Relaxed structures from a DFT study of As on C's site next to a vacancy of C in C (Fd-3m)

They can include metastable forms, forms that only their symmetry keeps from distorting, and reference structures, such as a clean host or a free molecule. Many lattices were held, and may come from another functional. Learned potentials proposed many of the starting structures, and made any amorphous part.

A supercell with the defect (1 As and 214 C atoms, charge +1, net moment 2 μB), relaxed in HSE06:
215
Lattice="0 0 10.6793 0 -10.6793 0 10.6793 0 0" pbc="T T T"
C 0.426 -10.215 0.425
C 3.994 -10.231 0.44
C 2.221 -8.44 0.44
C 2.228 -4.883 0.447
C 0.442 -3.104 0.44
C 4 -3.11 0.445
C 2.215 -1.325 0.435
C 5.773 -1.337 0.448
C 9.33 -1.331 0.441
C 7.536 -10.241 0.471
C 5.77 -8.454 0.46
C 9.339 -8.449 0.456
C 4.007 -6.669 0.451
C 7.559 -6.669 0.459
C 0.452 -6.646 0.471
C 5.783 -4.893 0.451
C 9.344 -4.88 0.46
C 7.559 -3.117 0.451
C 3.108 -9.34 1.328
C 6.659 -9.345 1.349
C 10.228 -9.338 1.332
C 1.336 -7.555 1.339
C 4.891 -7.561 1.344
C 8.45 -7.561 1.345
C 3.116 -5.778 1.336
C 6.672 -5.782 1.346
C 10.235 -5.769 1.349
C 1.334 -3.995 1.332
C 4.892 -4.002 1.336
C 8.451 -4.001 1.344
C 3.109 -2.219 1.329
C 6.668 -2.226 1.336
C 10.23 -2.218 1.328
C 1.325 -0.435 1.319
C 4.885 -0.444 1.333
C 8.445 -0.446 1.339
C 2.22 -10.231 2.214
C 5.776 -10.237 2.229
C 9.341 -10.235 2.223
C 0.445 -8.451 2.223
C 4.005 -8.452 2.224
C 7.562 -8.456 2.233
C 2.231 -6.669 2.227
C 5.787 -6.675 2.234
C 9.346 -6.672 2.233
C 0.448 -4.886 2.229
C 4.007 -4.893 2.227
C 7.565 -4.897 2.234
C 2.225 -3.11 2.22
C 5.783 -3.117 2.227
C 9.342 -3.115 2.224
C 0.442 -1.33 2.214
C 4 -1.335 2.22
C 7.559 -1.341 2.227
C 1.338 -9.343 3.106
C 4.895 -9.347 3.115
C 8.454 -9.348 3.116
C 3.124 -7.561 3.111
C 6.68 -7.568 3.126
C 10.238 -7.564 3.116
C 1.34 -5.778 3.112
C 4.899 -5.785 3.119
C 8.458 -5.79 3.126
C 3.116 -4.002 3.112
C 6.675 -4.009 3.119
C 10.237 -4.005 3.115
C 1.334 -2.223 3.105
C 4.892 -2.227 3.112
C 8.451 -2.234 3.111
C 6.668 -0.45 3.112
C 3.113 -0.444 3.105
C 10.233 -0.448 3.106
C 0.449 -10.238 3.994
C 4.009 -10.237 3.995
C 7.563 -10.244 4
C 2.24 -8.454 3.99
C 5.791 -8.459 4.011
C 9.35 -8.46 4.007
C 0.455 -6.673 4
C 4.014 -6.675 4.007
C 7.574 -6.684 4.021
C 2.231 -4.893 4.003
C 5.79 -4.9 4.01
C 9.349 -4.901 4.011
C 0.448 -3.119 3.995
C 4.007 -3.117 4.003
C 7.565 -3.124 4.007
C 2.228 -1.337 3.993
C 5.783 -1.341 4.003
C 9.344 -1.35 3.99
C 6.679 -9.359 4.899
C 3.129 -9.345 4.879
C 10.24 -9.35 4.884
C 1.363 -7.558 4.868
C 4.906 -7.568 4.899
C 8.473 -7.583 4.915
C 3.127 -5.782 4.892
C 6.684 -5.794 4.904
C 10.249 -5.789 4.899
C 1.34 -4.002 4.888
C 4.899 -4.009 4.895
C 8.458 -4.016 4.899
C 3.116 -2.226 4.888
C 6.672 -2.237 4.892
C 10.235 -2.239 4.879
C 1.341 -0.451 4.88
C 4.893 -0.45 4.888
C 8.448 -0.473 4.869
C 9.342 -10.281 5.75
C 0.492 -8.452 5.75
C 2.251 -10.241 5.756
C 5.781 -10.244 5.783
C 4.013 -8.456 5.782
C 7.592 -8.477 5.812
C 2.24 -6.669 5.779
C 5.801 -6.684 5.794
C 9.367 -6.702 5.812
C 0.455 -4.89 5.783
C 4.014 -4.897 5.785
C 7.574 -4.911 5.794
C 2.231 -3.117 5.779
C 5.787 -3.124 5.785
C 9.346 -3.123 5.782
C 0.452 -1.361 5.756
C 4.007 -1.341 5.779
C 7.559 -1.35 5.779
C 8.419 -9.477 6.639
C 1.37 -9.346 6.628
C 10.367 -7.529 6.639
C 10.237 -0.48 6.628
C 4.896 -9.348 6.674
C 3.125 -7.56 6.67
C 6.694 -7.583 6.693
C 1.363 -5.758 6.667
C 4.906 -5.79 6.678
C 8.473 -5.804 6.693
C 3.124 -4.001 6.671
C 6.679 -4.016 6.678
C 10.238 -4.006 6.674
C 1.336 -2.229 6.665
C 4.891 -2.234 6.671
C 8.45 -2.235 6.67
C 6.649 -0.473 6.668
C 3.119 -0.446 6.665
C 0.48 -10.27 7.432
C 2.221 -1.331 7.55
C 7.53 -10.281 7.562
C 4.004 -10.235 7.561
C 5.787 -8.46 7.57
C 2.236 -8.449 7.559
C 4.013 -6.672 7.566
C 7.592 -6.702 7.587
C 0.492 -6.639 7.562
C 2.24 -4.88 7.564
C 5.791 -4.901 7.569
C 9.35 -4.897 7.57
C 0.445 -3.114 7.561
C 4.005 -3.115 7.562
C 7.562 -3.123 7.566
C 5.77 -1.35 7.564
C 9.339 -1.346 7.559
As 9.79 -8.9 8.01
C 3.113 -9.338 8.448
C 3.108 -2.218 8.45
C 10.228 -2.223 8.448
C 1.308 -0.418 8.432
C 6.663 -9.35 8.46
C 4.896 -7.564 8.458
C 1.37 -7.518 8.456
C 3.129 -5.769 8.454
C 6.678 -5.789 8.469
C 10.24 -5.773 8.46
C 1.338 -3.996 8.453
C 4.895 -4.005 8.457
C 8.454 -4.006 8.458
C 6.66 -2.239 8.455
C 8.408 -0.48 8.456
C 4.886 -0.448 8.453
C 8.419 -7.529 8.587
C 2.205 -10.216 9.325
C 5.774 -10.238 9.348
C 4.003 -8.451 9.345
C 0.449 -4.884 9.348
C 4.009 -4.886 9.347
C 2.22 -3.104 9.341
C 5.776 -3.119 9.347
C 9.341 -3.113 9.345
C 0.426 -1.315 9.325
C 3.994 -1.33 9.341
C 9.212 -10.27 9.379
C 7.53 -8.452 9.391
C 0.48 -8.322 9.379
C 5.78 -6.673 9.354
C 2.251 -6.646 9.351
C 9.342 -6.64 9.391
C 7.563 -4.89 9.354
C 7.536 -1.361 9.351
C 1.308 -9.322 10.207
C 4.886 -9.343 10.237
C 3.119 -7.555 10.235
C 1.341 -5.769 10.24
C 4.892 -5.779 10.239
C 3.113 -3.995 10.233
C 6.668 -4.003 10.24
C 10.233 -3.996 10.237
C 1.325 -2.209 10.224
C 4.885 -2.223 10.234
C 8.445 -2.229 10.235
C 6.66 -0.451 10.24
C 3.099 -0.435 10.224
C 10.212 -0.418 10.207
C 8.408 -9.347 10.269
C 6.649 -7.558 10.262
C 10.237 -7.518 10.269
C 8.448 -5.759 10.262

A supercell with the defect (1 As and 214 C atoms, charge +1), relaxed in HSE06:
215
Lattice="0 0 10.6793 0 -10.6793 0 10.6793 0 0" pbc="T T T"
C 4.034 -6.703 0.311
C 0.443 -10.242 0.447
C 4.005 -10.233 0.441
C 7.564 -10.234 0.443
C 2.22 -8.463 0.439
C 9.331 -8.468 0.445
C 5.778 -8.448 0.43
C 0.413 -6.719 0.442
C 7.563 -6.675 0.441
C 5.794 -4.89 0.439
C 4.049 -3.083 0.442
C 7.572 -3.113 0.446
C 5.798 -1.322 0.444
C 9.352 -1.343 0.449
C 9.348 -4.901 0.451
C 0.476 -3.146 0.468
C 2.231 -1.339 0.451
As 2.67 -5.34 0.89
C 10.221 -9.357 1.335
C 3.109 -9.341 1.328
C 6.667 -9.336 1.33
C 1.291 -7.596 1.337
C 8.447 -7.566 1.333
C 4.863 -7.533 1.312
C 6.671 -5.778 1.328
C 10.225 -5.789 1.341
C 4.927 -3.96 1.337
C 8.456 -4.005 1.338
C 3.119 -2.216 1.341
C 6.688 -2.211 1.335
C 10.241 -2.231 1.349
C 1.335 -0.446 1.338
C 4.896 -0.437 1.333
C 8.455 -0.445 1.337
C 1.306 -3.976 1.468
C 2.222 -10.232 2.225
C 5.779 -10.223 2.221
C 9.336 -10.238 2.228
C 0.418 -8.479 2.232
C 3.985 -8.432 2.206
C 7.553 -8.448 2.221
C 5.762 -6.654 2.206
C 9.335 -6.677 2.229
C 7.563 -4.891 2.225
C 5.809 -3.088 2.231
C 9.341 -3.114 2.235
C 0.444 -1.331 2.235
C 4.008 -1.326 2.228
C 7.568 -1.326 2.227
C 2.093 -6.708 2.264
C 0.411 -4.892 2.274
C 4.038 -4.763 2.264
C 2.222 -3.081 2.274
C 1.326 -9.347 3.116
C 4.884 -9.327 3.104
C 8.444 -9.341 3.113
C 6.657 -7.554 3.104
C 10.22 -7.569 3.12
C 3.092 -7.536 3.089
C 4.866 -5.761 3.089
C 8.446 -5.783 3.117
C 6.677 -3.995 3.115
C 10.208 -3.998 3.144
C 1.328 -2.199 3.144
C 4.899 -2.21 3.12
C 8.452 -2.219 3.119
C 3.113 -0.436 3.117
C 6.672 -0.435 3.113
C 10.228 -0.442 3.12
C 1.288 -5.786 3.153
C 3.116 -3.958 3.153
C 0.44 -10.236 4.01
C 4.001 -10.223 3.999
C 7.56 -10.23 4.004
C 2.21 -8.45 4.002
C 9.333 -8.457 4.007
C 5.775 -8.444 3.994
C 0.416 -6.681 4.032
C 3.986 -6.655 3.987
C 7.553 -6.671 3.999
C 2.219 -4.889 4.019
C 5.78 -4.88 4.002
C 9.329 -4.894 4.02
C 0.439 -3.109 4.021
C 4.011 -3.086 4.032
C 7.566 -3.109 4.01
C 2.224 -1.32 4.02
C 5.787 -1.323 4.007
C 9.343 -1.333 4.011
C 3.11 -9.338 4.888
C 6.669 -9.338 4.888
C 10.228 -9.345 4.895
C 1.325 -7.566 4.9
C 4.885 -7.555 4.879
C 8.444 -7.564 4.892
C 3.109 -5.779 4.895
C 6.668 -5.78 4.888
C 10.218 -5.785 4.91
C 1.33 -4 4.907
C 4.896 -3.994 4.899
C 8.45 -4.001 4.903
C 3.115 -2.209 4.91
C 6.675 -2.218 4.895
C 10.231 -2.221 4.907
C 1.331 -0.44 4.903
C 4.894 -0.435 4.891
C 8.451 -0.442 4.896
C 2.222 -10.235 5.784
C 5.785 -10.23 5.779
C 9.343 -10.237 5.787
C 0.439 -8.461 5.787
C 4.002 -8.45 5.773
C 7.56 -8.455 5.779
C 2.221 -6.676 5.784
C 5.781 -6.672 5.773
C 9.335 -6.678 5.788
C 0.441 -4.896 5.793
C 4.006 -4.891 5.784
C 7.565 -4.892 5.784
C 2.226 -3.111 5.793
C 5.791 -3.109 5.787
C 9.346 -3.115 5.794
C 0.445 -1.337 5.794
C 4.008 -1.325 5.788
C 7.567 -1.333 5.787
C 1.331 -9.354 6.671
C 4.895 -9.343 6.665
C 8.452 -9.346 6.672
C 3.114 -7.568 6.665
C 6.673 -7.564 6.665
C 10.228 -7.57 6.672
C 1.334 -5.788 6.675
C 4.898 -5.784 6.665
C 8.454 -5.787 6.674
C 3.118 -4.004 6.675
C 6.684 -4.001 6.67
C 10.238 -4.008 6.685
C 1.338 -2.229 6.685
C 4.901 -2.218 6.672
C 8.459 -2.225 6.679
C 3.117 -0.445 6.675
C 6.676 -0.442 6.672
C 10.234 -0.449 6.679
C 2.225 -8.471 7.549
C 5.801 -4.895 7.549
C 0.446 -10.244 7.567
C 4.008 -10.239 7.555
C 7.568 -10.237 7.563
C 5.788 -8.458 7.552
C 9.344 -8.461 7.564
C 0.444 -6.685 7.559
C 4.01 -6.679 7.552
C 7.569 -6.678 7.555
C 2.231 -4.901 7.564
C 9.351 -4.899 7.571
C 0.454 -3.125 7.58
C 4.015 -3.113 7.559
C 7.575 -3.116 7.567
C 2.229 -1.341 7.571
C 5.791 -1.334 7.563
C 9.35 -1.341 7.571
C 3.116 -9.359 8.439
C 6.676 -9.346 8.448
C 1.328 -7.593 8.427
C 4.901 -7.571 8.438
C 8.453 -7.57 8.449
C 3.121 -5.791 8.44
C 6.69 -5.785 8.439
C 4.923 -3.998 8.426
C 4.9 -0.443 8.448
C 10.232 -9.356 8.452
C 10.239 -5.799 8.457
C 1.354 -4.024 8.472
C 8.466 -4.009 8.46
C 3.129 -2.229 8.457
C 6.686 -2.223 8.452
C 10.244 -2.235 8.464
C 1.339 -0.456 8.46
C 8.459 -0.45 8.455
C 2.227 -10.243 9.342
C 5.791 -10.237 9.339
C 9.347 -10.244 9.346
C 0.441 -8.469 9.339
C 4.012 -8.48 9.315
C 7.567 -8.461 9.339
C 2.223 -6.721 9.306
C 5.811 -6.681 9.315
C 9.341 -6.684 9.343
C 4.051 -4.893 9.306
C 7.573 -4.897 9.342
C 5.799 -3.11 9.338
C 4.014 -1.332 9.343
C 7.574 -1.338 9.346
C 0.474 -4.918 9.369
C 2.248 -3.143 9.369
C 9.362 -3.126 9.355
C 0.456 -1.352 9.355
C 1.332 -9.354 10.23
C 8.451 -9.353 10.231
C 4.895 -9.348 10.224
C 3.118 -7.598 10.185
C 6.678 -7.565 10.224
C 10.21 -7.591 10.227
C 1.301 -5.917 10.195
C 4.928 -5.787 10.185
C 8.456 -5.788 10.234
C 3.247 -3.971 10.195
C 6.684 -4.002 10.23
C 4.921 -2.201 10.227
C 8.466 -2.231 10.238
C 10.24 -0.457 10.238
C 3.118 -0.447 10.234
C 6.683 -0.442 10.231
C 10.256 -4.025 10.253
C 1.355 -2.247 10.253
